Relaxed structures from a DFT study of these cases:
- the reaction [C5H7O2]* + Mo(CO)6 → [C5H7O2]Mo(CO)5* + CO at a full inhibitor layer of acetylacetone (enol) (bound by Hacac + NH2* → C5H7O2* + NH3; 3.4 per nm²), less one molecule per cell, on amorphous Si3N4 with 4.3 NH2 and 4.3 NH per nm²
- the reaction Mo(CO)6 → MoC6O6(NH2)* (in which the surface's Si-N bond parts, with what it took from the surface in brackets) at a full inhibitor layer of acetylacetone (enol) (bound by Hacac + NH2* → C5H7O2* + NH3; 3.4 per nm²), less one molecule per cell, on amorphous Si3N4 with 4.3 NH2 and 4.3 NH per nm²
- Mo(CO)6 adsorbed on a full inhibitor layer of acetylacetone (enol) (bound by Hacac + NH2* → C5H7O2* + NH3; 3.4 per nm²), less one molecule per cell, on amorphous Si3N4 with 4.3 NH2 and 4.3 NH per nm²
- the reaction Mo(CO)6 → Mo(CO)5* + CO at a full inhibitor layer of acetylacetone (enol) (bound by Hacac + NH2* → C5H7O2* + NH3; 3.4 per nm²), less one molecule per cell, on amorphous Si3N4 with 4.3 NH2 and 4.3 NH per nm²
- the reaction [C5H7O2]* + Mo(CO)6 → [C5H7O2]Mo(CO)5* + CO at a full inhibitor layer of acetylacetone (enol) (bound by Hacac + NH2* → C5H7O2* + NH3; 3.4 per nm²) on amorphous Si3N4 with 4.3 NH2 and 4.3 NH per nm²
- Mo(CO)6 adsorbed on a full inhibitor layer of acetylacetone (enol) (bound by Hacac + NH2* → C5H7O2* + NH3; 3.4 per nm²) on amorphous Si3N4 with 4.3 NH2 and 4.3 NH per nm²
- the reaction Mo(CO)6 → MoC6O6(NH2)* (in which the surface's Si-N bond parts, with what it took from the surface in brackets) at a full inhibitor layer of acetylacetone (enol) (bound by Hacac + NH2* → C5H7O2* + NH3; 3.4 per nm²) on amorphous Si3N4 with 4.3 NH2 and 4.3 NH per nm²
- the reaction Mo(CO)6 → Mo(CO)5* + CO at a full inhibitor layer of acetylacetone (enol) (bound by Hacac + NH2* → C5H7O2* + NH3; 3.4 per nm²) on amorphous Si3N4 with 4.3 NH2 and 4.3 NH per nm²

They can include metastable forms and reference structures, such as a clean host or a free molecule. Learned potentials proposed many of the starting structures, and made any amorphous part.

A slab (C21H43MoN43O12Si31), relaxed in r2SCAN+rVV10 with the first 39 atoms held:
151
Lattice="10.7284 0 0 0.5929 10.8538 0 0 0 27.5" pbc="T T F"
H 2.188 4.547 6
H 5.754 2.33 6.18
H 10.494 4.261 6.169
H 3.997 7.335 6.398
H 6.981 8.052 6.417
H 3.483 2.948 6.589
H 6.258 10.457 6.727
H 5.228 4.859 6.786
Si 1.007 4.577 6.898
H 1.956 8.568 7.009
H 10.335 1.802 7.178
N 3.734 6.919 7.282
Si 5.192 1.868 7.478
N 3.711 2.662 7.536
N 8.811 6.255 7.483
H 2.967 10.382 7.474
N 5.474 0.144 7.553
H 8.732 0.884 7.605
H 11.187 8.916 7.608
N 0.959 6.191 7.706
Si 7.428 7.49 7.714
N 8.138 0.096 7.828
Si 4.791 5.75 7.882
Si 2.231 7.385 7.867
N 10.335 8.554 8.019
N 1.193 3.546 8.275
Si 10.277 6.88 8.401
N 3.258 10.443 8.433
Si 10.619 2.415 8.501
N 6.178 6.616 8.522
Si 6.697 0.455 8.707
N 6.376 2.136 8.839
Si 2.889 3.427 8.774
Si 9.291 9.658 8.783
Si 8.696 4.95 8.914
N 7.897 8.588 8.904
N 9.094 3.269 8.985
N 3.942 4.813 9.137
N 2.371 7.853 9.543
Si 2.265 0.802 9.613
N 0.544 1.134 9.554
Si 3.485 9.267 9.639
Si 7.494 3.027 9.847
N 9.788 5.967 9.788
N 7.271 4.739 9.889
N 3.082 2.274 10.008
N 4.986 8.644 10.016
Si 6.645 8.921 10.04
Si 6.425 6.2 10.211
N 9.659 10.498 10.317
N 7.115 10.532 10.358
Si 3.93 5.103 10.815
N 3.431 10.578 10.806
Si 10.54 0.25 10.9
Si 1.96 7.077 11.103
N 7.053 7.583 11.078
N 5.012 6.295 11.239
N 2.311 5.341 11.297
N 7.775 2.462 11.472
Si 10.016 5.755 11.45
Si 8.444 10.311 11.521
Si 3.675 2.455 11.629
N 4.67 3.797 11.594
Si 4.699 7.96 11.628
N 11.102 7.049 11.735
N 0.967 9.681 11.655
N 10.503 4.115 11.798
N 3.035 7.993 12.13
N 10.509 1.366 12.245
N 4.751 1.279 12.263
Si 9.439 2.757 12.291
Si 1.421 4.236 12.322
Si 4.375 10.709 12.267
H 5.121 4.123 12.436
N 8.965 8.838 12.384
N 8.696 6.013 12.525
Si 7.908 7.507 12.52
Si 10.651 8.553 12.453
Si 6.479 1.716 12.584
N 2.231 2.72 12.588
N 5.274 9.287 12.609
N 7.424 0.354 12.907
Si 2.149 9.34 12.888
Si 1.275 1.388 13.214
H 8.668 5.411 13.338
N 2.931 10.842 13.313
H 3.728 6.023 13.606
H 5.227 9.04 13.601
O 1.217 4.93 13.84
H 8.116 10.755 13.805
N 9.061 3.091 13.938
O 6.894 7.528 13.856
N 0.895 8.711 13.89
N 6.352 2.67 14.065
H 5.507 3.225 14.125
H 7.19 3.27 14.129
H 3.726 4.328 14.137
H 9.672 3.76 14.408
C 3.498 5.356 14.437
H 9.057 2.245 14.505
H 1.058 7.952 14.54
O 0.746 1.771 14.723
C 2.049 5.404 14.755
H 9.238 7.072 14.902
O 4.23 8.133 14.94
C 7.207 7.69 15.149
H 4.107 5.636 15.286
H 9.017 8.797 15.254
C 8.649 7.786 15.474
H 2.972 2.757 15.647
O 10.106 10.81 15.64
O 10.033 5.178 15.757
O 3.82 0.07 15.943
C 4.637 0.869 16.037
C 1.21 1.602 15.97
C 1.576 5.832 15.96
C 4.841 8.034 16.008
C 6.263 7.814 16.124
Mo 6.269 2.011 16.429
C 2.218 2.588 16.418
C 10.96 5.601 16.448
H 8.813 7.597 16.53
C 10.968 10.585 16.487
H 1.722 3.543 16.587
H 0.527 8.497 16.633
H 2.314 6.186 16.667
C 7.04 0.185 16.845
C 0.729 0.646 16.788
C 5.364 3.79 16.845
C 8.134 2.708 16.934
H 6.661 7.865 17.128
H 3.081 8.495 17.129
H 2.702 2.281 17.342
O 9.178 2.93 17.346
C 4.106 8.186 17.317
C 10.964 9.312 17.301
O 4.851 4.684 17.361
O 7.895 10.076 17.419
H 1.214 0.543 17.75
H 9.969 9.097 17.68
C 10.752 5.813 17.93
H 4.125 7.238 17.864
H 4.603 8.925 17.95
H 9.696 5.977 18.141
H 0.941 9.354 18.129
C 5.862 1.814 18.32
H 0.628 6.63 18.325
H 0.324 4.897 18.449
O 5.573 1.701 19.433
C 9.348 0.745 19.773
O 8.736 1.604 20.167

A slab (C20H43MoN43O11Si31), relaxed in r2SCAN+rVV10 with the first 39 atoms held:
149
Lattice="10.7284 0 0 0.5929 10.8538 0 0 0 27.5" pbc="T T F"
H 2.188 4.547 6
H 5.754 2.33 6.18
H 10.494 4.261 6.169
H 3.997 7.335 6.398
H 6.981 8.052 6.417
H 3.483 2.948 6.589
H 6.258 10.457 6.727
H 5.228 4.859 6.786
Si 1.007 4.577 6.898
H 1.956 8.568 7.009
H 10.335 1.802 7.178
N 3.734 6.919 7.282
Si 5.192 1.868 7.478
N 3.711 2.662 7.536
N 8.811 6.255 7.483
H 2.967 10.382 7.474
N 5.474 0.144 7.553
H 8.732 0.884 7.605
H 11.187 8.916 7.608
N 0.959 6.191 7.706
Si 7.428 7.49 7.714
N 8.138 0.096 7.828
Si 4.791 5.75 7.882
Si 2.231 7.385 7.867
N 10.335 8.554 8.019
N 1.193 3.546 8.275
Si 10.277 6.88 8.401
N 3.258 10.443 8.433
Si 10.619 2.415 8.501
N 6.178 6.616 8.522
Si 6.697 0.455 8.707
N 6.376 2.136 8.839
Si 2.889 3.427 8.774
Si 9.291 9.658 8.783
Si 8.696 4.95 8.914
N 7.897 8.588 8.904
N 9.094 3.269 8.985
N 3.942 4.813 9.137
N 2.371 7.853 9.543
Si 2.265 0.802 9.613
N 0.543 1.133 9.554
Si 3.485 9.267 9.639
Si 7.494 3.027 9.847
N 9.788 5.967 9.788
N 7.271 4.739 9.89
N 3.082 2.274 10.008
N 4.986 8.644 10.016
Si 6.645 8.922 10.039
Si 6.425 6.2 10.211
N 9.659 10.497 10.318
N 7.115 10.532 10.358
Si 3.93 5.103 10.816
N 3.431 10.578 10.806
Si 10.54 0.249 10.9
Si 1.96 7.078 11.104
N 7.052 7.584 11.078
N 5.012 6.295 11.239
N 2.311 5.342 11.299
N 7.775 2.463 11.471
Si 10.016 5.754 11.45
Si 8.444 10.31 11.522
Si 3.675 2.455 11.629
N 4.67 3.797 11.594
Si 4.7 7.96 11.627
N 11.102 7.049 11.736
N 0.967 9.681 11.657
N 10.504 4.115 11.798
N 3.036 7.993 12.13
N 10.509 1.366 12.244
N 4.751 1.279 12.262
Si 9.438 2.757 12.291
Si 1.421 4.236 12.323
Si 4.375 10.709 12.267
H 5.123 4.122 12.434
N 8.965 8.838 12.386
N 8.697 6.013 12.523
Si 7.907 7.506 12.52
Si 10.651 8.553 12.454
Si 6.479 1.716 12.583
N 2.232 2.72 12.589
N 5.275 9.287 12.609
N 7.424 0.354 12.907
Si 2.149 9.341 12.89
Si 1.275 1.388 13.213
H 8.651 5.397 13.325
N 2.931 10.842 13.314
H 3.724 6.037 13.607
H 5.228 9.04 13.601
O 1.216 4.929 13.843
H 8.118 10.756 13.805
N 9.059 3.098 13.936
O 6.894 7.525 13.856
N 0.895 8.71 13.891
N 6.349 2.672 14.063
H 5.5 3.219 14.125
H 7.182 3.278 14.128
H 3.726 4.337 14.124
H 9.676 3.76 14.408
C 3.497 5.362 14.433
H 9.042 2.254 14.506
H 1.058 7.953 14.544
O 0.743 1.771 14.72
C 2.049 5.406 14.755
H 9.235 7.038 14.903
O 4.235 8.138 14.943
C 7.208 7.67 15.151
H 4.109 5.637 15.282
H 9.023 8.764 15.255
C 8.65 7.756 15.476
H 2.966 2.761 15.646
O 10.104 10.805 15.632
O 10.044 5.148 15.782
O 3.81 0.069 15.952
C 4.626 0.871 16.037
C 1.205 1.604 15.968
C 1.579 5.833 15.962
C 4.845 8.027 16.011
C 6.264 7.789 16.126
Mo 6.26 2.008 16.427
C 2.212 2.59 16.416
C 10.969 5.591 16.461
H 8.814 7.565 16.532
C 10.959 10.591 16.488
H 1.714 3.545 16.587
H 2.319 6.193 16.663
H 0.527 8.506 16.669
C 7.024 0.176 16.825
C 0.721 0.65 16.787
C 5.356 3.787 16.845
C 8.124 2.692 16.962
H 6.662 7.828 17.131
H 3.088 8.497 17.134
H 2.697 2.283 17.34
C 4.112 8.182 17.321
C 10.945 9.328 17.319
O 9.156 2.903 17.408
O 4.843 4.681 17.361
O 7.874 10.058 17.386
H 9.943 9.108 17.678
H 1.205 0.553 17.75
C 10.768 5.814 17.943
H 4.127 7.234 17.868
H 4.615 8.918 17.952
H 9.714 5.986 18.156
H 0.908 9.381 18.159
C 5.866 1.806 18.319
H 0.652 6.627 18.333
H 0.333 4.897 18.465
O 5.597 1.692 19.437

A slab (C21H43MoN43O12Si31), relaxed in r2SCAN+rVV10 with the first 39 atoms held:
151
Lattice="10.7284 0 0 0.5929 10.8538 0 0 0 27.5" pbc="T T F"
H 2.188 4.547 6
H 5.754 2.33 6.18
H 10.494 4.261 6.169
H 3.997 7.335 6.398
H 6.981 8.052 6.417
H 3.483 2.948 6.589
H 6.258 10.457 6.727
H 5.228 4.859 6.786
Si 1.007 4.577 6.898
H 1.956 8.568 7.009
H 10.335 1.802 7.178
N 3.734 6.919 7.282
Si 5.192 1.868 7.478
N 3.711 2.662 7.536
N 8.811 6.255 7.483
H 2.967 10.382 7.474
N 5.474 0.144 7.553
H 8.732 0.884 7.605
H 11.187 8.916 7.608
N 0.959 6.191 7.706
Si 7.428 7.49 7.714
N 8.138 0.096 7.828
Si 4.791 5.75 7.882
Si 2.231 7.385 7.867
N 10.335 8.554 8.019
N 1.193 3.546 8.275
Si 10.277 6.88 8.401
N 3.258 10.443 8.433
Si 10.619 2.415 8.501
N 6.178 6.616 8.522
Si 6.697 0.455 8.707
N 6.376 2.136 8.839
Si 2.889 3.427 8.774
Si 9.291 9.658 8.783
Si 8.696 4.95 8.914
N 7.897 8.588 8.904
N 9.094 3.269 8.985
N 3.942 4.813 9.137
N 2.371 7.853 9.543
N 0.544 1.131 9.545
Si 2.264 0.799 9.609
Si 3.491 9.263 9.634
Si 7.495 3.028 9.839
N 9.787 5.968 9.786
N 7.273 4.739 9.892
N 3.069 2.276 10.009
N 4.99 8.632 10.009
Si 6.648 8.921 10.043
Si 6.431 6.203 10.213
N 7.109 10.534 10.348
N 9.651 10.515 10.318
Si 3.927 5.1 10.825
N 3.44 10.574 10.794
Si 10.538 0.256 10.89
Si 1.963 7.077 11.106
N 7.066 7.584 11.084
N 5.023 6.288 11.25
N 2.31 5.345 11.321
Si 10.02 5.76 11.448
N 7.767 2.461 11.463
Si 8.431 10.354 11.522
Si 3.642 2.452 11.634
N 4.638 3.798 11.636
Si 4.703 7.957 11.624
N 0.981 9.686 11.633
N 11.1 7.063 11.725
N 10.508 4.12 11.787
N 3.043 7.991 12.132
N 4.748 1.283 12.224
N 10.494 1.365 12.233
Si 4.393 10.706 12.246
Si 9.438 2.772 12.296
Si 1.41 4.238 12.353
Si 10.655 8.571 12.43
N 8.968 8.881 12.389
Si 6.453 1.769 12.537
N 8.712 6.037 12.533
Si 7.929 7.534 12.527
N 2.206 2.708 12.608
H 4.909 4.09 12.566
N 5.3 9.288 12.584
N 7.386 0.404 12.915
Si 2.163 9.343 12.875
Si 1.26 1.358 13.206
H 8.689 5.389 13.316
N 2.958 10.831 13.295
H 6.494 5.052 13.496
H 5.261 9.055 13.581
H 3.681 5.946 13.71
H 7.811 10.684 13.731
O 6.207 2.691 13.893
N 9.059 3.206 13.885
O 1.172 4.888 13.882
O 6.945 7.592 13.885
N 0.889 8.748 13.873
H 3.743 4.262 14.304
H 9.724 3.748 14.436
H 8.611 2.537 14.494
N 6.48 4.795 14.478
C 3.449 5.288 14.551
H 1.01 8.063 14.609
O 0.701 1.532 14.749
H 9.999 10.352 14.734
C 6.431 3.544 14.895
C 1.998 5.282 14.855
O 4.29 8.234 14.926
H 9.317 8.256 14.942
H 6.57 5.536 15.155
C 7.263 7.767 15.186
H 3.328 1.733 15.253
H 9.002 6.567 15.338
H 4.023 5.609 15.414
C 8.689 7.595 15.541
H 9.257 0.975 15.647
C 9.859 10.749 15.74
O 5.571 0.225 15.775
C 1.378 1.133 15.859
O 10.023 4.875 16.018
C 4.885 8.188 16.005
C 2.643 1.864 16.096
C 1.548 5.604 16.093
C 6.32 8.004 16.137
H 2.421 2.931 16.181
H 8.919 10.384 16.153
C 5.908 1.186 16.307
C 10.956 5.381 16.645
H 8.883 7.814 16.587
C 10.996 10.266 16.602
C 0.912 0.176 16.683
H 2.3 5.955 16.785
H 3.133 1.529 17.007
Mo 6.496 2.984 17.076
H 6.709 8.072 17.144
H 3.062 8.446 17.104
C 8.493 2.571 17.322
C 4.126 8.32 17.297
O 10.875 9.24 17.268
C 4.672 3.741 17.517
H 2.132 10.768 17.526
O 9.562 2.434 17.708
C 7.09 4.823 17.696
H 4.295 7.443 17.929
H 4.503 9.179 17.86
O 3.754 4.264 17.976
O 7.398 5.843 18.123
C 10.798 5.796 18.081
H 10.848 6.89 18.138
H 9.851 5.452 18.484
H 0.896 5.409 18.681
C 6.388 2.293 18.965
O 6.298 1.873 20.029

A slab (C15H43N43O6Si31), relaxed in r2SCAN+rVV10 with the first 39 atoms held:
138
Lattice="10.7284 0 0 0.5929 10.8538 0 0 0 27.5" pbc="T T F"
H 2.188 4.547 6
H 5.754 2.33 6.18
H 10.494 4.261 6.169
H 3.997 7.335 6.398
H 6.981 8.052 6.417
H 3.483 2.948 6.589
H 6.258 10.457 6.727
H 5.228 4.859 6.786
Si 1.007 4.577 6.898
H 1.956 8.568 7.009
H 10.335 1.802 7.178
N 3.734 6.919 7.282
Si 5.192 1.868 7.478
N 3.711 2.662 7.536
N 8.811 6.255 7.483
H 2.967 10.382 7.474
N 5.474 0.144 7.553
H 8.732 0.884 7.605
H 11.187 8.916 7.608
N 0.959 6.191 7.706
Si 7.428 7.49 7.714
N 8.138 0.096 7.828
Si 4.791 5.75 7.882
Si 2.231 7.385 7.867
N 10.335 8.554 8.019
N 1.193 3.546 8.275
Si 10.277 6.88 8.401
N 3.258 10.443 8.433
Si 10.619 2.415 8.501
N 6.178 6.616 8.522
Si 6.697 0.455 8.707
N 6.376 2.136 8.839
Si 2.889 3.427 8.774
Si 9.291 9.658 8.783
Si 8.696 4.95 8.914
N 7.897 8.588 8.904
N 9.094 3.269 8.985
N 3.942 4.813 9.137
N 2.371 7.853 9.543
Si 2.258 0.797 9.61
N 0.536 1.132 9.556
Si 3.485 9.263 9.632
Si 7.501 3.026 9.84
N 9.794 5.965 9.79
N 7.275 4.738 9.894
N 3.065 2.266 10.001
N 4.986 8.641 10.011
Si 6.645 8.918 10.039
Si 6.426 6.198 10.215
N 7.106 10.531 10.346
N 9.652 10.51 10.321
Si 3.932 5.097 10.825
N 3.423 10.567 10.799
Si 10.535 0.257 10.901
Si 1.962 7.077 11.11
N 7.052 7.585 11.088
N 5.014 6.293 11.238
N 2.312 5.347 11.316
N 7.802 2.449 11.454
Si 10.023 5.759 11.456
Si 8.427 10.341 11.516
Si 3.666 2.449 11.617
N 4.651 3.787 11.579
Si 4.701 7.954 11.621
N 0.972 9.683 11.638
N 11.102 7.062 11.743
N 10.517 4.123 11.811
N 3.037 7.993 12.141
N 4.748 1.268 12.234
Si 4.391 10.698 12.241
N 10.508 1.362 12.263
Si 9.445 2.77 12.296
H 5.156 3.993 12.439
Si 1.431 4.24 12.351
Si 10.645 8.571 12.441
N 8.958 8.863 12.388
Si 6.465 1.775 12.544
N 8.718 6.034 12.539
Si 7.915 7.516 12.531
N 2.228 2.711 12.593
N 5.291 9.277 12.598
N 7.4 0.394 12.906
Si 2.153 9.349 12.875
Si 1.289 1.374 13.206
H 8.563 5.331 13.254
N 2.96 10.83 13.302
H 5.221 9.032 13.593
H 7.822 10.664 13.714
N 6.213 2.907 13.803
H 3.7 6.093 13.76
N 9.053 3.182 13.912
O 1.241 4.881 13.897
O 6.958 7.567 13.915
N 0.873 8.781 13.891
H 3.849 4.359 14.084
H 7.025 3.391 14.169
H 9.737 3.728 14.438
H 8.77 2.406 14.496
H 5.515 2.705 14.503
C 3.531 5.315 14.507
H 0.995 8.098 14.628
O 0.81 1.619 14.779
H 9.48 0.096 14.914
C 2.089 5.237 14.859
O 4.33 8.282 15.004
H 9.309 8.447 14.986
H 3.482 1.618 15.116
H 9.148 6.702 15.207
C 7.305 7.769 15.193
H 4.142 5.537 15.38
C 8.751 7.671 15.519
C 1.529 1.216 15.857
C 9.329 0.198 15.992
C 2.873 1.847 15.997
O 10.117 4.8 16.034
H 2.757 2.933 16.053
C 1.649 5.518 16.116
C 4.952 8.201 16.065
H 9.245 1.265 16.213
C 6.387 8.037 16.168
H 9.013 10.53 16.292
C 0.305 5.358 16.636
H 8.939 7.808 16.581
C 1.052 0.316 16.741
C 11.095 10.465 16.734
H 2.398 5.883 16.808
H 3.387 1.492 16.888
H 6.8 8.111 17.166
H 3.146 8.456 17.196
C 4.204 8.274 17.375
O 10.969 9.431 17.385
H 1.717 0.021 17.543
H 4.334 7.341 17.932
C 10.807 5.926 18.016
H 10.972 7.008 18.001
H 4.616 9.066 18.006
H 9.793 5.709 18.346
H 0.795 5.504 18.725

A slab (C21H43MoN43O12Si31), relaxed in r2SCAN+rVV10 with the first 39 atoms held:
151
Lattice="10.7284 0 0 0.5929 10.8538 0 0 0 27.5" pbc="T T F"
H 2.188 4.547 6
H 5.754 2.33 6.18
H 10.494 4.261 6.169
H 3.997 7.335 6.398
H 6.981 8.052 6.417
H 3.483 2.948 6.589
H 6.258 10.457 6.727
H 5.228 4.859 6.786
Si 1.007 4.577 6.898
H 1.956 8.568 7.009
H 10.335 1.802 7.178
N 3.734 6.919 7.282
Si 5.192 1.868 7.478
N 3.711 2.662 7.536
N 8.811 6.255 7.483
H 2.967 10.382 7.474
N 5.474 0.144 7.553
H 8.732 0.884 7.605
H 11.187 8.916 7.608
N 0.959 6.191 7.706
Si 7.428 7.49 7.714
N 8.138 0.096 7.828
Si 4.791 5.75 7.882
Si 2.231 7.385 7.867
N 10.335 8.554 8.019
N 1.193 3.546 8.275
Si 10.277 6.88 8.401
N 3.258 10.443 8.433
Si 10.619 2.415 8.501
N 6.178 6.616 8.522
Si 6.697 0.455 8.707
N 6.376 2.136 8.839
Si 2.889 3.427 8.774
Si 9.291 9.658 8.783
Si 8.696 4.95 8.914
N 7.897 8.588 8.904
N 9.094 3.269 8.985
N 3.942 4.813 9.137
N 2.371 7.853 9.543
Si 2.256 0.795 9.611
N 0.535 1.129 9.552
Si 3.488 9.262 9.632
Si 7.501 3.026 9.839
N 9.796 5.965 9.787
N 7.276 4.738 9.896
N 3.061 2.266 10.002
N 4.988 8.641 10.012
Si 6.647 8.919 10.041
Si 6.428 6.199 10.216
N 7.108 10.531 10.347
N 9.65 10.505 10.323
Si 3.932 5.099 10.825
N 3.424 10.566 10.801
Si 10.53 0.259 10.897
Si 1.966 7.077 11.109
N 7.05 7.587 11.095
N 5.015 6.293 11.239
N 2.315 5.35 11.324
N 7.803 2.444 11.449
Si 10.028 5.761 11.452
Si 8.426 10.343 11.521
Si 3.67 2.449 11.613
N 4.651 3.787 11.571
Si 4.709 7.953 11.623
N 0.968 9.691 11.648
N 11.105 7.065 11.74
N 10.526 4.124 11.804
N 3.042 7.995 12.14
N 4.749 1.268 12.228
Si 4.396 10.699 12.244
N 10.505 1.369 12.253
Si 9.441 2.777 12.286
H 5.168 3.979 12.427
Si 1.433 4.244 12.357
Si 10.645 8.571 12.443
N 8.959 8.864 12.396
Si 6.463 1.777 12.539
N 8.727 6.035 12.535
Si 7.919 7.513 12.538
N 2.234 2.714 12.597
N 5.297 9.278 12.598
N 7.394 0.395 12.912
Si 2.157 9.348 12.869
Si 1.293 1.371 13.182
H 8.545 5.303 13.215
N 2.957 10.83 13.304
H 5.259 9.044 13.596
H 7.753 10.652 13.696
N 6.195 2.933 13.773
N 9.029 3.255 13.877
O 1.236 4.864 13.916
H 3.571 6.259 13.861
O 6.981 7.558 13.934
N 0.887 8.755 13.894
H 3.898 4.53 13.98
H 6.962 3.496 14.115
H 9.735 3.764 14.412
H 8.631 2.56 14.492
H 5.503 2.73 14.478
C 3.506 5.393 14.524
H 1.036 8.01 14.563
O 0.736 1.624 14.725
C 2.091 5.143 14.903
H 9.404 8.204 15.044
O 4.396 8.358 15.054
H 8.775 0.773 15.213
H 9.097 6.472 15.225
C 7.343 7.704 15.218
H 3.11 2.649 15.287
H 4.131 5.574 15.395
C 8.775 7.464 15.549
H 10.698 10.517 15.481
H 3.289 0.92 15.571
O 5.793 0.358 15.698
C 1.343 1.635 15.916
C 2.814 1.831 15.948
C 9.339 0.248 15.987
O 10.121 4.591 16.075
C 5.054 8.388 16.097
C 1.69 5.189 16.204
C 6.461 8.061 16.192
H 9.23 10.44 16.501
C 6.283 0.864 16.615
O 6.755 4.481 16.605
H 8.943 7.543 16.622
C 0.388 4.857 16.75
H 2.465 5.427 16.922
C 9.903 1.187 17.009
C 0.578 1.504 17.031
H 3.158 2.028 16.959
C 6.908 3.53 17.228
H 6.888 8.137 17.184
H 3.338 8.998 17.219
C 4.394 8.8 17.389
H 4.876 9.702 17.78
O 9.175 1.632 17.922
H 1.018 1.742 17.992
H 4.519 8.027 18.151
Mo 6.985 1.764 18.273
C 0.29 4.856 18.256
H 10.108 4.346 18.564
H 10.99 5.889 18.618
H 1.161 4.383 18.714
C 5.126 2.042 18.824
O 4.034 2.217 19.169
C 7.533 10.776 19.161
O 7.857 6.202 19.313
C 6.735 6.295 19.353
O 7.432 9.72 19.598
C 7.505 2.731 20.037
O 7.688 3.281 21.02

A slab (C20H43MoN43O11Si31), relaxed in r2SCAN+rVV10 with the first 39 atoms held:
149
Lattice="10.7284 0 0 0.5929 10.8538 0 0 0 27.5" pbc="T T F"
H 2.188 4.547 6
H 5.754 2.33 6.18
H 10.494 4.261 6.169
H 3.997 7.335 6.398
H 6.981 8.052 6.417
H 3.483 2.948 6.589
H 6.258 10.457 6.727
H 5.228 4.859 6.786
Si 1.007 4.577 6.898
H 1.956 8.568 7.009
H 10.335 1.802 7.178
N 3.734 6.919 7.282
Si 5.192 1.868 7.478
N 3.711 2.662 7.536
N 8.811 6.255 7.483
H 2.967 10.382 7.474
N 5.474 0.144 7.553
H 8.732 0.884 7.605
H 11.187 8.916 7.608
N 0.959 6.191 7.706
Si 7.428 7.49 7.714
N 8.138 0.096 7.828
Si 4.791 5.75 7.882
Si 2.231 7.385 7.867
N 10.335 8.554 8.019
N 1.193 3.546 8.275
Si 10.277 6.88 8.401
N 3.258 10.443 8.433
Si 10.619 2.415 8.501
N 6.178 6.616 8.522
Si 6.697 0.455 8.707
N 6.376 2.136 8.839
Si 2.889 3.427 8.774
Si 9.291 9.658 8.783
Si 8.696 4.95 8.914
N 7.897 8.588 8.904
N 9.094 3.269 8.985
N 3.942 4.813 9.137
N 2.371 7.853 9.543
Si 2.257 0.795 9.611
N 0.535 1.129 9.553
Si 3.488 9.262 9.632
Si 7.501 3.026 9.839
N 9.796 5.965 9.787
N 7.276 4.739 9.896
N 3.061 2.266 10.002
N 4.988 8.64 10.012
Si 6.647 8.919 10.041
Si 6.428 6.2 10.216
N 7.107 10.531 10.347
N 9.65 10.506 10.323
Si 3.933 5.098 10.825
N 3.425 10.566 10.801
Si 10.53 0.259 10.897
Si 1.966 7.077 11.109
N 7.05 7.588 11.095
N 5.015 6.293 11.239
N 2.315 5.35 11.323
N 7.803 2.444 11.449
Si 10.028 5.761 11.452
Si 8.426 10.343 11.521
Si 3.67 2.448 11.613
N 4.651 3.786 11.571
Si 4.71 7.953 11.623
N 0.968 9.691 11.647
N 11.105 7.064 11.74
N 10.526 4.124 11.805
N 3.042 7.995 12.14
N 4.749 1.268 12.229
Si 4.396 10.698 12.243
N 10.505 1.369 12.253
Si 9.441 2.777 12.287
H 5.168 3.978 12.428
Si 1.433 4.244 12.358
Si 10.645 8.571 12.442
N 8.959 8.864 12.394
Si 6.463 1.777 12.54
N 8.726 6.035 12.534
Si 7.919 7.514 12.537
N 2.234 2.714 12.598
N 5.297 9.278 12.598
N 7.394 0.395 12.913
Si 2.157 9.348 12.868
Si 1.293 1.371 13.183
H 8.543 5.302 13.213
N 2.957 10.83 13.302
H 5.26 9.044 13.597
H 7.755 10.653 13.697
N 6.195 2.932 13.774
N 9.029 3.256 13.877
O 1.238 4.864 13.917
H 3.572 6.257 13.856
O 6.983 7.563 13.934
N 0.887 8.756 13.893
H 3.904 4.528 13.981
H 6.962 3.495 14.116
H 9.737 3.762 14.412
H 8.631 2.56 14.491
H 5.506 2.725 14.482
C 3.51 5.392 14.523
H 1.035 8.012 14.563
O 0.738 1.622 14.727
C 2.095 5.14 14.903
H 9.406 8.198 15.045
O 4.409 8.367 15.06
H 8.757 0.786 15.234
H 9.107 6.462 15.206
C 7.348 7.69 15.219
H 3.118 2.641 15.302
H 4.135 5.577 15.393
H 3.287 0.906 15.549
C 8.782 7.449 15.543
H 10.683 10.529 15.484
O 5.806 0.367 15.735
C 1.347 1.626 15.918
C 2.819 1.811 15.947
C 9.331 0.259 15.999
O 10.13 4.578 16.078
C 5.064 8.367 16.106
C 1.697 5.181 16.205
C 6.468 8.031 16.2
H 9.226 10.451 16.52
C 6.29 0.903 16.636
O 6.815 4.553 16.573
H 8.953 7.516 16.616
C 0.396 4.848 16.751
H 2.473 5.417 16.922
C 9.906 1.198 17.016
C 0.584 1.499 17.034
H 3.168 1.986 16.96
C 6.957 3.6 17.195
H 6.891 8.075 17.197
H 3.338 8.929 17.24
C 4.4 8.757 17.403
H 4.859 9.672 17.79
O 9.184 1.655 17.927
H 1.029 1.734 17.993
H 4.548 7.989 18.167
Mo 6.996 1.849 18.269
C 0.296 4.851 18.258
H 10.122 4.327 18.565
H 10.978 5.886 18.613
H 1.173 4.395 18.721
C 5.143 2.197 18.795
O 4.054 2.422 19.124
C 6.892 0.047 19.232
O 7.344 9.875 19.724
C 7.539 2.856 20.003
O 7.742 3.428 20.969
